Relaxed structures from a DFT study of Pt(MeCp)Me3 adsorbed on bare CoSi2(111), ending in a Si-Co-Si trilayer

They can include metastable forms and reference structures, such as a clean host or a free molecule. Learned potentials proposed many of the starting structures, and made any amorphous part.

A slab (C9Co27H16PtSi54), relaxed in r2SCAN+rVV10 with the first 27 atoms held:
107
Lattice="11.2586 0 0 -5.6293 9.7502 0 0 0 29" pbc="T T F"
Si 0 0 5
Si 3.753 0 5
Si 7.506 0 5
Si -1.876 3.25 5
Si 1.876 3.25 5
Si 5.629 3.25 5
Si -3.753 6.5 5
Si 0 6.5 5
Si 3.753 6.5 5
Co 0 2.167 5.766
Co 3.753 2.167 5.766
Co 7.506 2.167 5.766
Co -1.876 5.417 5.766
Co 1.876 5.417 5.766
Co 5.629 5.417 5.766
Co -3.753 8.667 5.766
Co 0 8.667 5.766
Co 3.753 8.667 5.766
Si 1.876 1.083 6.532
Si 5.629 1.083 6.532
Si 9.382 1.083 6.532
Si 0 4.333 6.532
Si 3.753 4.333 6.532
Si 7.506 4.333 6.532
Si -1.876 7.583 6.532
Si 1.876 7.583 6.532
Si 5.629 7.583 6.532
Si 0.005 2.168 8.03
Si 3.748 2.172 8.041
Si 7.518 2.173 8.042
Si -1.876 5.399 8.043
Si 1.884 5.4 8.043
Si 5.633 5.412 8.039
Si -3.76 8.671 8.041
Si 0.003 8.661 8.05
Si 3.771 8.669 8.043
Co 1.869 1.091 8.836
Co 5.633 1.086 8.847
Co 9.4 1.091 8.836
Co 0.005 4.319 8.837
Co -1.881 7.575 8.841
Co 1.889 7.576 8.844
Co 5.636 7.578 8.849
Co 3.76 4.329 8.854
Co 7.506 4.329 8.854
Si 3.748 0.001 9.57
Si 7.518 0.002 9.56
Si -1.871 3.251 9.645
Si 1.881 3.25 9.649
Si 0.003 6.491 9.581
Si 3.767 6.491 9.641
Si 7.504 6.491 9.646
Si -5.623 9.747 9.638
Si 5.633 3.255 9.653
Si 1.868 1.095 11.125
Si 9.413 1.096 11.126
Si 0.011 4.316 11.126
Si 3.763 4.326 11.147
Si 7.511 4.327 11.146
Si -1.881 7.569 11.144
Si 1.903 7.567 11.149
Si 5.644 7.575 11.14
Si 5.635 1.091 11.155
Co 3.747 -0.001 11.839
Co 7.527 0.003 11.828
Co 0.011 0.005 11.937
Co -1.861 3.247 11.948
Co 0.012 6.493 11.857
Co 3.766 6.49 11.944
Co 1.876 3.248 11.954
Co 5.636 3.242 11.963
Co -3.746 6.494 11.953
Si 0.006 8.662 12.522
Si 3.769 8.666 12.53
Si 0.005 2.165 12.615
Si 3.746 2.159 12.568
Si 7.521 2.16 12.564
Si -1.865 5.415 12.551
Si 1.873 5.419 12.575
Si 5.637 5.415 12.609
Si -3.749 8.671 12.558
H 5.318 0.164 14.665
C -0.033 8.863 14.709
H -2.024 7.834 15.031
H 2.192 8.999 15.047
C -0.954 7.822 15.182
C 1.284 8.43 15.173
H -0.483 4.671 15.274
C -0.213 6.736 15.671
C 1.182 7.126 15.664
H 2.006 6.498 15.972
C -0.726 5.396 16.058
H -1.809 5.405 16.177
H -0.265 5.045 16.984
Pt 0.043 8.574 17.137
H 3.641 0.414 17.327
H 6.763 1.153 17.48
C -1.612 9.405 18.017
C 6.801 0.249 18.092
H -2.371 8.635 18.158
H 2.204 9.652 18.161
H -0.535 6.708 18.838
H 1.214 7.098 18.917
C 0.205 7.507 18.878
H 4.249 0.118 18.975
H 6.428 0.475 19.09
H 0.024 8.137 19.745

A slab (C9Co27H16PtSi54), relaxed in r2SCAN+rVV10 with the first 27 atoms held:
107
Lattice="11.2586 0 0 -5.6293 9.7502 0 0 0 29" pbc="T T F"
Si 0 0 5
Si 3.753 0 5
Si 7.506 0 5
Si -1.876 3.25 5
Si 1.876 3.25 5
Si 5.629 3.25 5
Si -3.753 6.5 5
Si 0 6.5 5
Si 3.753 6.5 5
Co 0 2.167 5.766
Co 3.753 2.167 5.766
Co 7.506 2.167 5.766
Co -1.876 5.417 5.766
Co 1.876 5.417 5.766
Co 5.629 5.417 5.766
Co -3.753 8.667 5.766
Co 0 8.667 5.766
Co 3.753 8.667 5.766
Si 1.876 1.083 6.532
Si 5.629 1.083 6.532
Si 9.382 1.083 6.532
Si 0 4.333 6.532
Si 3.753 4.333 6.532
Si 7.506 4.333 6.532
Si -1.876 7.583 6.532
Si 1.876 7.583 6.532
Si 5.629 7.583 6.532
Si -0.007 2.168 8.041
Si 3.759 2.166 8.05
Si 7.524 2.168 8.043
Si -1.875 5.411 8.03
Si 1.87 5.42 8.041
Si 5.644 5.425 8.043
Si 0.007 8.65 8.043
Si -3.752 8.653 8.042
Si 3.759 8.665 8.039
Co 1.876 1.078 8.847
Co 5.642 1.075 8.844
Co -0.011 4.335 8.836
Co 3.758 4.341 8.841
Co 7.521 4.336 8.837
Co -1.873 7.564 8.836
Co 1.884 7.579 8.849
Co 9.39 1.079 8.853
Co 5.633 7.586 8.854
Si -1.874 3.245 9.649
Si 1.873 3.253 9.572
Si 5.639 3.252 9.58
Si 0.006 6.496 9.638
Si 3.76 6.505 9.646
Si 7.507 6.495 9.644
Si -1.872 9.738 9.562
Si 1.891 9.742 9.641
Si 5.626 9.744 9.653
Si 5.656 1.067 11.15
Si 9.394 1.078 11.147
Si -0.013 4.334 11.126
Si 3.762 4.343 11.144
Si 7.527 4.333 11.126
Si -1.872 7.55 11.126
Si 1.891 7.574 11.14
Si 5.638 7.582 11.145
Si 1.873 1.074 11.156
Co 1.874 3.255 11.842
Co -1.869 9.73 11.83
Co 5.641 3.243 11.855
Co -3.743 6.488 11.948
Co 0.001 6.488 11.938
Co 1.892 9.743 11.943
Co -1.875 3.251 11.954
Co 3.762 6.496 11.952
Co -5.619 9.748 11.962
Si 3.76 2.163 12.525
Si 0.009 8.653 12.532
Si 0.003 2.175 12.569
Si 7.502 2.167 12.574
Si -1.873 5.413 12.615
Si 1.875 5.411 12.56
Si 5.636 5.408 12.55
Si -3.74 8.656 12.565
Si 3.758 8.66 12.608
H 2.515 1.835 14.675
C 3.569 2.103 14.716
H 3.502 4.344 15.03
H 4.532 0.092 15.058
C 4.59 1.163 15.178
C 4.034 3.415 15.182
H 7.012 4.541 15.256
C 5.684 1.887 15.659
C 5.345 3.296 15.664
H 6.635 1.473 15.962
C 6.268 4.396 16.046
H 5.734 5.336 16.174
H 6.809 4.162 16.965
Pt 3.872 2.186 17.143
H 1.475 3.137 17.308
H 2.419 0.07 17.538
C 2.312 3.196 18.008
C 3.23 0.502 18.129
H 2.59 4.24 18.152
H -1.576 9.54 18.191
H 5.164 3.686 18.816
H 5.746 1.992 18.923
C 4.869 2.638 18.874
H 2.018 2.761 18.962
H 2.864 0.722 19.131
H 4.24 2.478 19.746

A slab (C9Co27H16PtSi54), relaxed in r2SCAN+rVV10 with the first 27 atoms held:
107
Lattice="11.2586 0 0 -5.6293 9.7502 0 0 0 29" pbc="T T F"
Si 0 0 5
Si 3.753 0 5
Si 7.506 0 5
Si -1.876 3.25 5
Si 1.876 3.25 5
Si 5.629 3.25 5
Si -3.753 6.5 5
Si 0 6.5 5
Si 3.753 6.5 5
Co 0 2.167 5.766
Co 3.753 2.167 5.766
Co 7.506 2.167 5.766
Co -1.876 5.417 5.766
Co 1.876 5.417 5.766
Co 5.629 5.417 5.766
Co -3.753 8.667 5.766
Co 0 8.667 5.766
Co 3.753 8.667 5.766
Si 1.876 1.083 6.532
Si 5.629 1.083 6.532
Si 9.382 1.083 6.532
Si 0 4.333 6.532
Si 3.753 4.333 6.532
Si 7.506 4.333 6.532
Si -1.876 7.583 6.532
Si 1.876 7.583 6.532
Si 5.629 7.583 6.532
Si -0.007 2.17 8.041
Si 3.756 2.161 8.05
Si 7.524 2.169 8.043
Si -1.871 5.418 8.03
Si 1.872 5.422 8.041
Si 5.642 5.422 8.042
Si -3.753 8.649 8.043
Si 0.007 8.65 8.043
Si 3.757 8.662 8.039
Co 1.873 1.074 8.841
Co 5.643 1.075 8.844
Co 9.389 1.078 8.849
Co -0.007 4.341 8.836
Co 3.757 4.336 8.847
Co 7.524 4.34 8.836
Co -1.872 7.569 8.837
Co 1.884 7.579 8.853
Co 5.629 7.578 8.854
Si -1.87 3.246 9.638
Si 1.872 3.251 9.57
Si 5.642 3.252 9.562
Si -3.748 6.501 9.645
Si 0.005 6.5 9.649
Si -1.873 9.74 9.58
Si 1.891 9.741 9.641
Si 5.628 9.741 9.646
Si 3.756 6.505 9.652
Si 1.873 1.069 11.145
Si 5.657 1.067 11.149
Si 9.397 1.074 11.14
Si -0.008 4.344 11.126
Si 7.537 4.345 11.126
Si -1.866 7.565 11.127
Si 1.887 7.576 11.147
Si 5.635 7.576 11.145
Si 3.759 4.341 11.155
Co 1.871 3.249 11.841
Co 5.65 3.253 11.83
Co -1.866 3.255 11.938
Co -3.738 6.496 11.948
Co -1.864 9.743 11.855
Co 1.89 9.74 11.944
Co 0 6.498 11.954
Co 3.759 6.492 11.962
Co -5.622 9.743 11.952
Si 3.76 2.162 12.523
Si 7.522 2.165 12.533
Si 0.004 2.17 12.559
Si -1.871 5.415 12.615
Si 1.87 5.409 12.567
Si 5.645 5.41 12.565
Si -3.742 8.664 12.55
Si -0.002 8.669 12.574
Si 3.761 8.665 12.608
C 3.71 2.359 14.714
H 3.404 3.403 14.67
H 1.744 1.278 15.02
H 5.929 2.552 15.064
C 2.813 1.293 15.178
C 5.035 1.958 15.181
H -2.276 7.909 15.252
C 3.58 0.225 15.664
C 4.966 0.65 15.666
H 5.804 0.042 15.973
C -2.527 8.621 16.045
H -3.609 8.603 16.175
H -2.049 8.272 16.963
Pt 3.778 2.06 17.141
H 1.735 3.636 17.284
H 4.861 4.387 17.536
C 2.107 2.891 17.991
H 1.351 2.119 18.136
C 4.893 3.472 18.132
H 5.924 3.124 18.206
H 3.135 0.186 18.81
H 4.887 0.551 18.933
C 3.885 0.975 18.874
H 2.326 3.371 18.943
H 4.509 3.68 19.129
H 3.693 1.599 19.744

A slab (C9Co27H16PtSi54), relaxed in r2SCAN+rVV10 with the first 27 atoms held:
107
Lattice="11.2586 0 0 -5.6293 9.7502 0 0 0 29" pbc="T T F"
Si 0 0 5
Si 3.753 0 5
Si 7.506 0 5
Si -1.876 3.25 5
Si 1.876 3.25 5
Si 5.629 3.25 5
Si -3.753 6.5 5
Si 0 6.5 5
Si 3.753 6.5 5
Co 0 2.167 5.766
Co 3.753 2.167 5.766
Co 7.506 2.167 5.766
Co -1.876 5.417 5.766
Co 1.876 5.417 5.766
Co 5.629 5.417 5.766
Co -3.753 8.667 5.766
Co 0 8.667 5.766
Co 3.753 8.667 5.766
Si 1.876 1.083 6.532
Si 5.629 1.083 6.532
Si 9.382 1.083 6.532
Si 0 4.333 6.532
Si 3.753 4.333 6.532
Si 7.506 4.333 6.532
Si -1.876 7.583 6.532
Si 1.876 7.583 6.532
Si 5.629 7.583 6.532
Si -0.01 2.169 8.042
Si 3.756 2.166 8.05
Si 7.521 2.168 8.042
Si -1.871 5.412 8.03
Si 1.871 5.425 8.043
Si 5.645 5.421 8.041
Si -3.751 8.649 8.043
Si 0.007 8.653 8.042
Si 3.757 8.665 8.039
Co 1.872 1.075 8.842
Co 5.639 1.078 8.849
Co -0.006 4.337 8.836
Co 3.757 4.341 8.841
Co 7.525 4.335 8.838
Co -1.87 7.564 8.836
Co 5.632 7.579 8.849
Co 9.384 1.079 8.854
Co 1.882 7.586 8.853
Si -1.869 3.245 9.649
Si 1.875 3.251 9.577
Si 5.641 3.254 9.573
Si -3.748 6.496 9.639
Si 0.009 6.496 9.644
Si 3.756 6.506 9.645
Si -1.873 9.738 9.563
Si 5.624 9.742 9.641
Si 1.889 9.744 9.652
Si 1.87 1.067 11.148
Si 9.391 1.078 11.147
Si -0.002 4.333 11.125
Si 3.764 4.343 11.144
Si 7.539 4.336 11.127
Si -1.863 7.551 11.126
Si 1.888 7.583 11.145
Si 5.635 7.575 11.14
Si 5.653 1.074 11.157
Co 5.649 3.256 11.843
Co -1.867 9.731 11.832
Co 1.881 3.243 11.852
Co -3.737 6.489 11.94
Co 0.006 6.488 11.946
Co 5.631 9.743 11.944
Co -1.861 3.251 11.954
Co 3.761 6.497 11.952
Co 1.884 9.748 11.962
Si 3.758 2.163 12.524
Si 1.881 5.408 12.547
Si -3.749 8.654 12.536
Si 0.016 2.168 12.573
Si 7.515 2.176 12.568
Si -1.868 5.413 12.615
Si 5.643 5.412 12.56
Si -0.001 8.657 12.564
Si 3.759 8.66 12.608
H 5.006 1.845 14.67
C 3.951 2.111 14.714
H 4.016 4.355 15.014
H 2.993 0.102 15.071
C 2.934 1.173 15.185
C 3.487 3.426 15.175
H 0.509 4.547 15.255
C 1.843 1.898 15.67
C 2.179 3.308 15.664
H 0.894 1.485 15.981
C 1.255 4.407 16.044
H 1.788 5.35 16.166
H 0.717 4.177 16.966
Pt 3.665 2.213 17.141
H 6.057 3.182 17.271
H 5.13 0.107 17.547
C 5.229 3.236 17.982
C 4.32 0.54 18.138
H 4.945 4.278 18.129
H -2.129 9.574 18.209
H 2.369 3.718 18.804
H 1.814 2.019 18.946
C 2.68 2.676 18.876
H 5.539 2.805 18.933
H 4.688 0.77 19.137
H 3.322 2.54 19.743

A slab (C9Co27H16PtSi54), relaxed in rev-vdW-DF2 with the first 27 atoms held:
107
Lattice="11.3464 0 0 -5.6732 9.8263 0 0 0 29.2262" pbc="T T F"
Si 0 0 5.039
Si 3.782 0 5.039
Si 7.564 0 5.039
Si -1.891 3.275 5.039
Si 1.891 3.275 5.039
Si 5.673 3.275 5.039
Si -3.782 6.551 5.039
Si 0 6.551 5.039
Si 3.782 6.551 5.039
Co 0 2.184 5.811
Co 3.782 2.184 5.811
Co 7.565 2.184 5.811
Co -1.891 5.459 5.811
Co 1.891 5.459 5.811
Co 5.673 5.459 5.811
Co -3.782 8.735 5.811
Co 0 8.735 5.811
Co 3.782 8.735 5.811
Si 1.891 1.091 6.583
Si 5.673 1.091 6.583
Si 9.455 1.091 6.583
Si 0 4.367 6.583
Si 3.782 4.367 6.583
Si 7.564 4.367 6.583
Si -1.891 7.642 6.583
Si 1.891 7.642 6.583
Si 5.673 7.642 6.583
Si -0.008 2.185 8.103
Si 3.788 2.183 8.116
Si 7.581 2.185 8.104
Si -1.89 5.453 8.093
Si 1.884 5.46 8.103
Si 5.687 5.465 8.104
Si -3.78 8.72 8.104
Si 0.006 8.718 8.105
Si 3.787 8.732 8.102
Co 1.889 1.086 8.915
Co 5.687 1.084 8.911
Co 9.462 1.088 8.925
Co -0.011 4.368 8.911
Co 3.788 4.375 8.909
Co 7.578 4.369 8.91
Co -1.888 7.624 8.91
Co 1.897 7.637 8.921
Co 5.678 7.643 8.925
Si 1.89 3.277 9.669
Si 5.681 3.275 9.678
Si 9.457 3.27 9.738
Si 0.005 6.545 9.729
Si 7.567 6.545 9.733
Si 3.788 6.555 9.732
Si -1.886 9.816 9.659
Si 1.904 9.817 9.727
Si 5.67 9.819 9.737
Si 1.886 1.08 11.24
Si 5.698 1.074 11.232
Si 9.465 1.086 11.24
Si -0.01 4.364 11.223
Si 3.79 4.376 11.228
Si 7.58 4.363 11.223
Si -1.886 7.614 11.222
Si 1.903 7.632 11.235
Si 5.681 7.639 11.239
Co -1.886 9.811 11.949
Co 1.892 3.274 11.963
Co 5.68 3.264 11.976
Co 0.001 6.538 12.046
Co 1.905 9.818 12.045
Co 9.455 3.273 12.06
Co -3.774 6.538 12.051
Co 3.789 6.547 12.053
Co -5.666 9.822 12.061
Si 0.004 2.188 12.713
Si 3.789 2.181 12.656
Si 7.555 2.18 12.719
Si 1.893 5.45 12.707
Si 5.675 5.447 12.693
Si -1.889 5.454 12.748
Si -3.772 8.726 12.707
Si 0.006 8.725 12.681
Si 3.785 8.727 12.745
H 2.537 1.878 14.943
C 3.592 2.133 15.056
H 4.568 0.111 15.293
H 3.55 4.383 15.323
H 7.09 4.588 15.325
C 4.638 1.19 15.409
C 4.095 3.447 15.439
C 5.778 1.915 15.819
C 5.445 3.325 15.841
H 6.751 1.491 16.059
C 6.392 4.431 16.165
H 5.861 5.378 16.337
H 6.997 4.197 17.054
Pt 4.079 2.22 17.428
H 1.629 3.059 17.738
H 2.682 0.072 17.976
C 2.515 3.178 18.379
C 3.547 0.524 18.484
H 2.754 4.245 18.483
H -1.282 9.647 18.469
H 5.422 3.808 19.016
H 6.063 2.123 19.129
C 5.159 2.745 19.11
H 2.31 2.751 19.368
H 3.28 0.749 19.524
H 4.579 2.588 20.027

A slab (C9Co27H16PtSi54), relaxed in vdW-DF2 with the first 27 atoms held:
107
Lattice="11.6053 0 0 -5.8027 10.0505 0 0 0 29.8932" pbc="T T F"
Si 0 0 5.154
Si 3.869 0 5.154
Si 7.737 0 5.154
Si -1.934 3.35 5.154
Si 1.934 3.35 5.154
Si 5.802 3.35 5.154
Si -3.869 6.7 5.154
Si 0 6.7 5.154
Si 3.869 6.7 5.154
Co 0 2.234 5.944
Co 3.869 2.234 5.944
Co 7.737 2.234 5.944
Co -1.934 5.584 5.944
Co 1.934 5.584 5.944
Co 5.802 5.584 5.944
Co -3.869 8.934 5.944
Co 0 8.934 5.944
Co 3.869 8.934 5.944
Si 1.934 1.116 6.733
Si 5.802 1.116 6.733
Si 9.671 1.116 6.733
Si 0 4.466 6.733
Si 3.869 4.466 6.733
Si 7.737 4.466 6.733
Si -1.934 7.817 6.733
Si 1.934 7.817 6.733
Si 5.802 7.817 6.733
Si 0.004 2.232 8.282
Si 3.873 2.228 8.286
Si 7.745 2.231 8.284
Si -1.925 5.585 8.278
Si 1.933 5.585 8.281
Si 5.81 5.584 8.284
Si -3.861 8.929 8.28
Si 0.004 8.925 8.279
Si 3.874 8.931 8.281
Co 1.938 1.111 9.125
Co 5.809 1.107 9.121
Co 9.678 1.113 9.129
Co 0.003 4.466 9.126
Co 3.869 4.468 9.119
Co 7.749 4.468 9.12
Co -1.929 7.813 9.127
Co 1.938 7.816 9.126
Co 5.81 7.816 9.127
Si 5.809 3.348 9.932
Si -1.928 3.347 9.971
Si 1.937 3.347 9.958
Si -3.863 6.699 9.973
Si 0.005 6.699 9.973
Si 3.873 6.7 9.964
Si -5.798 10.047 9.976
Si -1.93 10.047 9.966
Si 1.941 10.047 9.972
Si 1.941 1.107 11.501
Si 5.817 1.103 11.498
Si 9.683 1.11 11.505
Si 0.01 4.462 11.501
Si 3.875 4.466 11.498
Si 7.756 4.465 11.496
Si -1.923 7.811 11.502
Si 1.945 7.812 11.501
Si 5.815 7.814 11.503
Co -1.924 3.345 12.329
Co 1.941 3.344 12.313
Co 5.816 3.347 12.274
Co -3.859 6.696 12.332
Co 0.011 6.698 12.33
Co 3.878 6.699 12.32
Co -5.793 10.045 12.336
Co -1.926 10.044 12.324
Co 1.944 10.043 12.331
Si 3.882 2.237 13.022
Si 7.735 2.231 13.041
Si 5.804 5.574 13.038
Si 0.006 2.231 13.058
Si -1.927 5.583 13.053
Si 1.942 5.58 13.052
Si -3.864 8.933 13.062
Si 0.004 8.937 13.062
Si 3.873 8.931 13.06
H 8.247 4.59 15.629
H 3.093 4.14 16.162
H 3.957 1.589 16.268
C 4.572 2.473 16.329
C 4.117 3.821 16.279
C 5.257 4.683 16.405
H 5.244 5.762 16.386
H 6.652 1.635 16.536
C 6.005 2.498 16.487
C 6.432 3.859 16.521
C 7.851 4.351 16.621
H 8.503 3.594 17.062
H 7.918 5.258 17.226
Pt 5.025 3.468 18.547
H 3.385 5.405 19.33
H 4.008 1.195 19.478
H 2.571 3.825 19.519
C 3.495 4.38 19.685
H 5.762 1.244 19.819
C 4.83 1.809 19.846
H 7.362 3.775 19.762
H 6.463 5.322 19.794
C 6.397 4.245 19.953
H 3.741 4.38 20.745
H 4.623 2.132 20.864
H 6.081 4.041 20.974
